Relaxed point defects in KCa14B5N15 (P4/m)

Each is one defect in a periodic cell, named by the atoms that it adds and removes. Nearby atoms may have rearranged, and its site needn't be the most stable one. Unless it was free, the lattice is the bulk crystal's, which may come from another functional.

One N vacancy (B10Ca28K2N29, net moment 1 μB), relaxed in r2SCAN:
69
Lattice="-7.9668 -7.9668 0 0 7.9668 8.1808 -15.9335 15.9335 16.3616" pbc="T T T"
Ca -8.745 -5.58 2.246
N -4.8 -1.604 2.743
N -3.156 1.581 2.759
B -9.566 -3.173 4.078
B -7.95 0.01 4.102
B -3.182 1.587 4.104
N -7.888 0.014 5.444
N -1.595 4.789 5.426
N -6.358 3.141 5.456
Ca -5.561 0.778 5.821
Ca -10.345 -0.798 5.937
Ca -8.745 2.387 5.935
Ca -3.991 3.989 5.929
N -13.385 0.86 8.181
Ca -11.134 1.584 8.181
N -8.761 2.537 8.181
Ca -6.44 3.336 8.181
N -11.909 3.955 8.181
Ca -9.567 4.763 8.181
N -7.145 5.469 8.181
Ca -4.796 6.389 8.181
N -2.53 7.064 8.181
Ca -16.708 2.4 10.437
Ca -7.198 5.609 10.436
Ca -10.382 7.188 10.416
Ca -5.584 8.746 10.403
Ca -11.935 3.942 10.454
N -14.325 3.171 10.941
N -9.571 4.793 10.91
N -12.764 6.386 10.923
N -7.998 7.977 10.945
N -11.19 9.56 10.908
B -17.533 4.794 12.284
B -12.764 6.369 12.273
B -11.149 9.553 12.257
B -6.361 11.127 12.287
N -12.767 6.363 13.619
N -15.965 7.977 13.598
N -11.123 9.548 13.602
N -14.325 11.138 13.602
N -9.571 12.76 13.632
Ca -18.349 7.188 14.126
Ca -13.551 8.746 14.14
Ca -16.708 10.367 14.105
Ca -11.935 11.908 14.088
Ca -7.198 13.576 14.107
K -15.963 7.974 16.362
Ca -18.966 9.646 16.362
N -16.797 10.529 16.362
Ca -14.331 11.116 16.362
N -19.993 11.836 16.362
Ca -17.517 12.773 16.362
N -15.018 13.414 16.362
Ca -12.723 14.1 16.362
N -10.674 15.21 16.362
K -15.94 15.922 16.362
Ca -19.925 11.955 18.613
Ca -15.137 13.535 18.609
Ca -18.312 15.136 18.606
Ca -13.528 16.712 18.722
N -22.291 11.107 19.087
N -17.528 12.756 19.116
N -15.855 15.948 19.099
B -15.917 15.944 20.44
B -14.328 19.094 20.436
B -20.731 14.336 20.451
N -20.73 14.353 21.8
N -19.157 17.527 21.816
Ca -15.137 21.502 22.295
